Relaxed structures: R-3c GaF3(0001) on Pn-3m SiC2N4(111)

4 cells of GaF3(0001) on 1 of SiC2N4(111), with [2-1-10] along [10-1]; the film is strained by −2.8% and −2.8% in the plane and +2.1% along its normal. The learned potential PET-MAD placed the film on the substrate, for up to three pairs of terminations. DFT then relaxed up to 6 Å on each side of the interface, with the rest of the substrate held and the rest of the film rigid, and the same atoms of each slab alone.

The interface (20 C, 108 F, 36 Ga, 40 N and 10 Si atoms), relaxed in r2SCAN+rVV10:
214
Lattice="9.3895 0 0 -4.6948 8.1316 0 0 0 51.84" pbc="T T F"
N 8.855 0.623 6.702
C 9.133 0.301 7.822
N -1.082 3.932 7.887
N 6.016 3.112 8.013
C 7.15 3.517 7.979
N 1.472 5.182 8.078
Si -0.161 5.287 8.105
N -0.875 6.764 8.105
N 3.306 3.602 8.228
C 2.371 4.34 8.179
C -0.584 7.964 8.223
N 4.302 0.99 8.325
Si 4.575 2.593 8.789
N -4.641 8.079 8.989
N 4.727 2.706 10.427
Si -4.692 8.13 10.613
N 0.006 1.569 11.284
N -3.329 7.33 11.253
N 3.333 7.343 11.259
C 0 2.711 11.644
C 4.695 2.711 11.644
C -2.347 6.776 11.644
C 2.347 6.776 11.644
N 0 3.844 12.044
N -1.366 6.21 12.044
N 1.366 6.21 12.044
Si 0 5.421 12.602
N 4.695 2.711 12.846
N 0 5.421 14.275
Si 4.695 2.711 14.519
N 3.329 1.922 15.076
N 6.061 1.922 15.076
N 4.695 4.288 15.076
C 2.347 1.355 15.477
C 7.042 1.355 15.477
C 0 5.421 15.477
C 4.695 5.421 15.477
N 1.366 0.789 15.878
N 8.024 0.789 15.878
N 4.695 6.554 15.878
Si 0 0 16.435
N 0 5.421 16.679
N 0 0 18.108
Si 0 5.421 18.352
N -1.366 4.632 18.91
N 1.366 4.632 18.91
N 0 6.998 18.91
C 0 0 19.31
C 4.695 0 19.31
C -2.347 4.066 19.31
C 2.347 4.066 19.31
N 4.704 1.134 19.701
N 3.332 3.507 19.706
N 6.065 3.506 19.73
Si 4.691 2.709 20.289
N 0.058 0.049 20.517
N 2.73 6.716 21.638
C 1.815 5.978 21.89
N 4.673 2.678 21.964
N 0.889 5.212 22.033
Si 4.175 7.53 21.966
N -1.815 5.657 22.306
C -2.944 6.054 22.466
N -0.838 3.088 22.576
N 5.322 6.463 22.625
C -0.765 1.911 22.802
Si -0.523 4.721 22.769
N 8.664 0.715 23.048
C 4.43 2.987 23.105
F -1.636 7.947 24.167
N 4.124 3.252 24.252
F 1.184 2.86 24.424
F -0.204 5.034 24.385
F 2.678 6.653 24.479
F 6.831 4.138 24.64
F 6.396 1.179 24.678
Ga 5.331 3.769 25.525
Ga 2.661 8.075 25.506
Ga 0.63 3.816 25.755
Ga -1.733 7.984 25.869
F 8.269 1.243 26.591
F 5.789 5.331 26.61
F -0.915 3.789 26.747
F 1.283 5.258 26.686
F -0.95 6.593 26.747
F -3.344 7.908 26.679
F 3.675 1.239 26.773
F 3.754 3.84 26.835
F 3.665 6.885 26.786
F 1.256 7.865 26.787
F 1.405 2.575 26.938
F 6.038 2.649 26.87
Ga 5.162 6.581 27.82
Ga 7.607 2.493 27.851
Ga 2.976 2.603 27.946
Ga 0.592 6.569 27.914
F -2.642 6.463 28.914
F 6.791 1.22 28.986
F 2.138 1.266 29.019
F -0.27 2.416 28.974
F 6.96 3.866 28.988
F -0.255 5.308 28.988
F 4.425 5.318 29.003
F 2.097 6.515 29.01
F -0.133 7.929 29.013
F 4.608 7.958 28.991
F 4.469 2.466 29.055
F 2.199 3.902 29.052
Ga 0.591 1.175 30.105
Ga 5.282 1.161 30.119
Ga -1.791 5.241 30.096
Ga 2.93 5.243 30.134
F 3.766 1.095 31.235
F 8.46 1.095 31.235
F 1.253 2.525 31.234
F 5.948 2.525 31.234
F -0.941 3.972 31.235
F 3.754 3.972 31.235
F 1.418 5.161 31.235
F 6.113 5.161 31.235
F -1.094 6.591 31.234
F 3.601 6.591 31.234
F -3.288 8.038 31.235
F 1.407 8.038 31.235
Ga 0.579 3.889 32.353
Ga 5.274 3.889 32.353
Ga -1.768 7.955 32.353
Ga 2.926 7.955 32.353
F 2.238 1.178 33.475
F 6.933 1.178 33.475
F -0.254 2.617 33.472
F 4.441 2.617 33.472
F 2.099 3.799 33.474
F 6.794 3.799 33.474
F -0.109 5.244 33.475
F 4.586 5.244 33.475
F -2.601 6.683 33.472
F 2.093 6.683 33.472
F -0.248 7.865 33.474
F 4.446 7.865 33.474
Ga 2.927 2.528 34.596
Ga 7.622 2.528 34.596
Ga 0.58 6.593 34.596
Ga 5.275 6.593 34.596
F 3.754 1.262 35.723
F 8.449 1.262 35.723
F 1.418 2.45 35.723
F 6.113 2.45 35.723
F -1.094 3.881 35.722
F 3.601 3.881 35.722
F 1.407 5.328 35.723
F 6.101 5.328 35.723
F -0.929 6.516 35.723
F 3.766 6.516 35.723
F -3.442 7.946 35.722
F 1.253 7.946 35.722
Ga 0.579 1.179 36.841
Ga 5.274 1.179 36.841
Ga -1.768 5.245 36.841
Ga 2.926 5.245 36.841
F 2.099 1.089 37.962
F 6.794 1.089 37.962
F -0.109 2.533 37.963
F 4.586 2.533 37.963
F 2.093 3.973 37.96
F 6.788 3.973 37.96
F -0.248 5.155 37.962
F 4.446 5.155 37.962
F -2.456 6.599 37.963
F 2.238 6.599 37.963
F -0.254 8.038 37.96
F 4.441 8.038 37.96
Ga 0.595 3.865 39.081
Ga 5.263 3.902 39.081
Ga 2.942 7.93 39.081
Ga -1.779 7.968 39.081
F -0.967 3.824 40.144
F 1.38 7.89 40.144
F 3.611 1.156 40.247
F 8.292 1.18 40.166
F 6.061 2.577 40.169
F 1.25 5.246 40.166
F 5.959 5.222 40.247
F -0.981 6.643 40.169
F 1.504 2.669 40.251
F 3.785 3.819 40.254
F 3.852 6.735 40.251
F -3.257 7.885 40.254
Ga 7.564 2.547 41.225
Ga 0.522 6.613 41.225
Ga 3.031 2.533 41.42
Ga 5.378 6.599 41.42
F -0.161 2.506 42.122
F 2.186 6.572 42.122
F 6.917 3.842 42.414
F -0.125 7.908 42.414
F 6.991 1.267 42.485
F 4.524 2.291 42.464
F 2.327 3.946 42.52
F -0.051 5.332 42.485
F -2.518 6.356 42.464
F 4.674 8.011 42.52
F 2.107 1.428 42.717
F 4.454 5.493 42.717
Ga 0.414 1.446 43.471
Ga 2.762 5.512 43.471
Ga 5.543 0.832 43.627
Ga -1.499 4.898 43.627
F -0.624 3.452 44.286
F 1.724 7.518 44.286
F 5.219 1.894 44.954
F -1.823 5.96 44.954
F 0.226 1.013 45.111
F 2.573 5.078 45.111

The strained slab of R-3c GaF3(0001) alone (108 F and 36 Ga atoms), relaxed in r2SCAN+rVV10:
144
Lattice="9.3895 0 0 -4.6948 8.1316 0 0 0 34.56" pbc="T T F"
F 3.189 0.106 6.799
F 5.562 4.178 6.809
F 0.498 3.388 6.86
F 2.838 7.453 6.873
F 6.356 1.723 7.69
F -0.681 5.788 7.677
Ga 7.318 0.177 8.339
Ga 5.486 3.414 8.337
Ga 0.271 4.242 8.327
Ga -1.556 7.486 8.334
F 3.765 3.486 9.078
F -3.277 7.558 9.085
F 3.473 0.996 9.365
F 8.315 1.287 9.422
F 1.297 2.813 9.383
F -1.172 3.825 9.425
F 5.807 5.063 9.361
F 1.279 5.34 9.418
F 3.645 6.868 9.372
F 1.181 7.888 9.431
F 6.004 2.549 9.865
F -1.038 6.616 9.86
Ga 2.834 2.455 10.399
Ga 5.183 6.521 10.396
Ga 7.663 2.518 10.704
Ga 0.62 6.574 10.699
F 2.046 1.225 11.599
F 2.28 3.881 11.581
F 4.388 5.289 11.593
F 4.627 7.939 11.581
F 4.322 2.35 11.65
F -0.2 2.468 11.714
F -2.725 6.425 11.656
F 2.147 6.525 11.71
F 6.851 1.187 11.766
F 6.936 3.849 11.777
F -0.195 5.246 11.757
F -0.096 7.91 11.775
Ga 0.591 1.118 12.787
Ga 5.263 1.181 12.801
Ga -1.78 5.247 12.799
Ga 2.937 5.183 12.79
F 3.768 1.068 13.918
F 8.462 1.068 13.918
F 1.255 2.499 13.917
F 5.95 2.499 13.917
F -0.939 3.946 13.918
F 3.756 3.946 13.918
F 1.42 5.134 13.918
F 6.115 5.134 13.918
F -1.092 6.564 13.917
F 3.603 6.564 13.917
F -3.286 8.011 13.918
F 1.409 8.011 13.918
Ga 0.581 3.862 15.036
Ga 5.276 3.862 15.036
Ga -1.766 7.928 15.036
Ga 2.928 7.928 15.036
F 2.24 1.151 16.158
F 6.935 1.151 16.158
F -0.252 2.591 16.155
F 4.443 2.591 16.155
F 2.101 3.773 16.157
F 6.796 3.773 16.157
F -0.107 5.217 16.158
F 4.588 5.217 16.158
F -2.599 6.656 16.155
F 2.095 6.656 16.155
F -0.246 7.838 16.157
F 4.448 7.838 16.157
Ga 2.929 2.501 17.279
Ga 7.624 2.501 17.279
Ga 0.582 6.567 17.279
Ga 5.276 6.567 17.279
F 3.756 1.235 18.406
F 8.451 1.235 18.406
F 1.42 2.424 18.405
F 6.115 2.424 18.405
F -1.092 3.854 18.405
F 3.603 3.854 18.405
F 1.409 5.301 18.406
F 6.103 5.301 18.406
F -0.927 6.489 18.405
F 3.767 6.489 18.405
F -3.439 7.92 18.405
F 1.255 7.92 18.405
Ga 0.581 1.152 19.524
Ga 5.276 1.152 19.524
Ga -1.766 5.218 19.524
Ga 2.928 5.218 19.524
F 2.101 1.062 20.645
F 6.796 1.062 20.645
F -0.107 2.506 20.646
F 4.588 2.506 20.646
F 2.095 3.946 20.643
F 6.79 3.946 20.643
F -0.246 5.128 20.645
F 4.448 5.128 20.645
F -2.454 6.572 20.646
F 2.24 6.572 20.646
F -0.252 8.012 20.643
F 4.443 8.012 20.643
Ga 0.597 3.838 21.764
Ga 5.265 3.876 21.764
Ga -1.777 7.941 21.764
Ga 2.944 7.904 21.764
F 8.294 1.153 22.849
F -0.965 3.797 22.827
F 1.252 5.219 22.849
F 1.382 7.863 22.827
F 3.613 1.129 22.93
F 1.506 2.642 22.934
F 6.063 2.55 22.851
F 3.787 3.792 22.937
F 5.961 5.195 22.93
F -0.979 6.616 22.851
F 3.854 6.708 22.934
F -3.255 7.858 22.937
Ga 7.566 2.521 23.908
Ga 0.524 6.587 23.908
Ga 3.033 2.507 24.103
Ga 5.38 6.572 24.103
F -0.159 2.479 24.805
F 2.188 6.545 24.805
F 4.526 2.264 25.146
F 6.919 3.816 25.097
F -2.516 6.33 25.146
F -0.123 7.881 25.097
F 6.993 1.24 25.168
F 2.329 3.919 25.203
F -0.049 5.306 25.168
F 4.676 7.985 25.203
F 2.109 1.401 25.4
F 4.456 5.467 25.4
Ga 0.416 1.42 26.154
Ga 2.764 5.486 26.154
Ga 5.545 0.805 26.31
Ga -1.497 4.871 26.31
F -0.622 3.425 26.969
F 1.726 7.491 26.969
F 5.221 1.868 27.637
F -1.821 5.933 27.637
F 0.228 0.986 27.793
F 2.575 5.052 27.793

The strained slab of R-3c GaF3(0001) alone (108 F and 36 Ga atoms), relaxed in r2SCAN+rVV10:
144
Lattice="9.3895 0 0 -4.6948 8.1316 0 0 0 36" pbc="T T F"
F 4.197 0.496 6.549
F 3.702 5.639 6.569
Ga 4.159 0.314 8.253
Ga 3.843 5.555 8.273
F -0.947 3.417 8.618
F 4.809 3.892 8.789
F 0.411 6.78 8.773
F 3.235 1.838 9.007
F 5.365 6.267 8.995
F 2.966 7.124 8.996
F -1.949 7.528 8.953
F 5.668 0.943 9.165
F 2.525 4.554 9.156
F 0.461 0.886 9.297
Ga 3.638 3.281 10.107
Ga 1.513 7.473 10.118
Ga -3.432 7.658 10.106
Ga -0.899 3.277 10.308
F 2.128 3.213 11.242
F 6.861 3.249 11.157
F 4.313 4.709 11.221
F -0.283 4.787 11.154
F -2.49 6.262 11.181
F -0.076 7.415 11.238
F 6.865 0.652 11.333
F 4.561 2.114 11.284
F 2.158 6.169 11.304
F 4.529 7.358 11.337
F 2.123 0.651 11.39
F -0.189 2.079 11.458
Ga -1.003 6.161 12.312
Ga 6.075 1.997 12.394
Ga 3.711 6.066 12.39
Ga 1.423 1.986 12.473
F -1.826 4.849 13.428
F 5.252 0.733 13.506
F 7.585 1.95 13.523
F 0.699 3.367 13.516
F 5.405 3.373 13.485
F 2.886 4.79 13.499
F 0.51 5.972 13.467
F 5.226 5.982 13.503
F 3.034 7.424 13.536
F -1.656 7.463 13.504
F 0.581 0.722 13.563
F 2.942 1.99 13.552
Ga 3.73 0.665 14.621
Ga 8.425 0.665 14.621
Ga 1.382 4.731 14.621
Ga 6.077 4.731 14.621
F 2.221 0.588 15.748
F 6.915 0.588 15.748
F -0.291 2.018 15.747
F 4.403 2.018 15.747
F 2.209 3.465 15.748
F 6.904 3.465 15.748
F -0.127 4.654 15.748
F 4.568 4.654 15.748
F -2.639 6.084 15.747
F 2.056 6.084 15.747
F -0.138 7.531 15.748
F 4.557 7.531 15.748
Ga -0.966 3.382 16.866
Ga 3.729 3.382 16.866
Ga -3.313 7.448 16.866
Ga 1.382 7.448 16.866
F 0.694 0.671 17.988
F 5.388 0.671 17.988
F 2.896 2.11 17.985
F 7.591 2.11 17.985
F 0.554 3.292 17.987
F 5.249 3.292 17.987
F -1.654 4.736 17.988
F 3.041 4.736 17.988
F 0.549 6.176 17.985
F 5.243 6.176 17.985
F -1.793 7.358 17.987
F 2.902 7.358 17.987
Ga 1.382 2.021 19.109
Ga 6.077 2.021 19.109
Ga -0.965 6.086 19.109
Ga 3.73 6.086 19.109
F 2.209 0.755 20.236
F 6.904 0.755 20.236
F -0.127 1.943 20.236
F 4.568 1.943 20.236
F 2.056 3.373 20.235
F 6.751 3.373 20.235
F -0.138 4.82 20.236
F 4.557 4.82 20.236
F -2.474 6.009 20.236
F 2.221 6.009 20.236
F -0.292 7.439 20.235
F 4.403 7.439 20.235
Ga 3.729 0.671 21.354
Ga 8.424 0.671 21.354
Ga 1.382 4.737 21.354
Ga 6.076 4.737 21.354
F 0.554 0.594 22.47
F 5.249 0.566 22.472
F 3.031 2.042 22.453
F 7.73 2.016 22.471
F 0.549 3.471 22.492
F 5.259 3.48 22.486
F -1.793 4.632 22.472
F 2.902 4.66 22.47
F 0.688 6.082 22.471
F 5.378 6.108 22.453
F -1.783 7.546 22.486
F 2.897 7.537 22.492
Ga -0.976 3.354 23.603
Ga 3.737 3.393 23.571
Ga 1.371 7.42 23.603
Ga -3.305 7.459 23.571
F 4.553 2.017 24.564
F -2.489 6.083 24.564
F 6.765 0.633 24.748
F 2.039 0.714 24.708
F -0.134 2.058 24.676
F 6.875 3.257 24.709
F -0.277 4.699 24.748
F 4.386 4.78 24.708
F 2.213 6.124 24.676
F -0.167 7.323 24.709
F 2.288 3.353 24.774
F 4.635 7.418 24.774
Ga 5.988 1.968 25.789
Ga 1.411 2.1 25.831
Ga -1.054 6.034 25.789
Ga 3.759 6.165 25.831
F 4.819 3.242 26.704
F -2.223 7.308 26.704
F 5.195 0.706 26.892
F -1.847 4.772 26.892
F 0.573 3.049 27.013
F 2.92 7.115 27.013
F 2.725 1.578 27.082
F 5.073 5.644 27.082
F 7.01 2.437 27.267
F -0.032 6.503 27.267
Ga 3.72 0.052 27.755
Ga 6.068 4.118 27.755
F 3.621 0.123 29.461
F 5.968 4.189 29.461
